Relaxed structures: I4/mmm Ba2ZnN2(001) on Fm-3m SrS(100)

1 cell of Ba2ZnN2(001) on 1 of SrS(100), with [100] along [011]; the film is strained by +2.8% and +2.8% in the plane and −1.3% along its normal. The learned potential PET-MAD placed the film on the substrate, for up to three pairs of terminations. DFT then relaxed up to 6 Å on each side of the interface, with the rest of the substrate held and the rest of the film rigid, and the same atoms of each slab alone.

The interface (8 Ba, 8 N, 6 S, 6 Sr and 4 Zn atoms), relaxed in r2SCAN+rVV10:
32
Lattice="4.2603 0 0 0 4.2603 0 0 0 56" pbc="T T F"
S 0.004 0.003 7.587
Sr 2.134 2.133 7.633
Sr 0.005 0.004 10.575
S 2.133 2.134 10.59
S 0 0 13.597
Sr 2.13 2.13 13.597
Sr 0 0 16.609
S 2.13 2.13 16.609
Sr 2.129 2.129 19.594
S 4.26 4.26 19.638
S 2.128 2.127 22.54
Sr 4.257 4.255 22.741
N 0.008 0.036 25.442
Ba 2.116 2.088 25.468
Zn 4.241 4.21 27.259
N 4.214 4.129 29.079
Ba 2.105 2.06 29.264
Ba 4.232 4.18 31.657
N 2.102 2.05 31.815
Zn 2.103 2.049 33.64
N 2.102 2.05 35.465
Ba 4.232 4.179 35.623
Ba 2.102 2.05 38.031
N 4.232 4.18 38.189
Zn 4.233 4.18 40.013
N 4.232 4.18 41.838
Ba 2.102 2.049 41.996
Ba 4.23 4.178 44.385
N 2.099 2.056 44.509
Zn 2.107 2.051 46.327
N 2.114 2.053 48.134
Ba 4.245 4.179 48.464

The strained slab of I4/mmm Ba2ZnN2(001) alone (8 Ba, 8 N and 4 Zn atoms), relaxed in r2SCAN+rVV10:
20
Lattice="4.2603 0 0 0 4.2603 0 0 0 38.4" pbc="T T F"
Ba 1.931 2.013 7.639
N 3.47 4.144 7.96
Zn 4.053 4.147 9.678
N 0.148 4.152 11.459
Ba 2.058 2.016 11.606
Ba 4.221 4.147 14.013
N 2.09 2.017 14.171
Zn 2.091 2.017 15.996
N 2.09 2.017 17.821
Ba 4.221 4.147 17.979
Ba 2.09 2.017 20.387
N 4.22 4.147 20.545
Zn 4.221 4.147 22.37
N 4.221 4.147 24.194
Ba 2.091 2.017 24.352
Ba 4.219 4.146 26.741
N 2.087 2.023 26.865
Zn 2.095 2.018 28.684
N 2.102 2.02 30.49
Ba 4.233 4.146 30.82
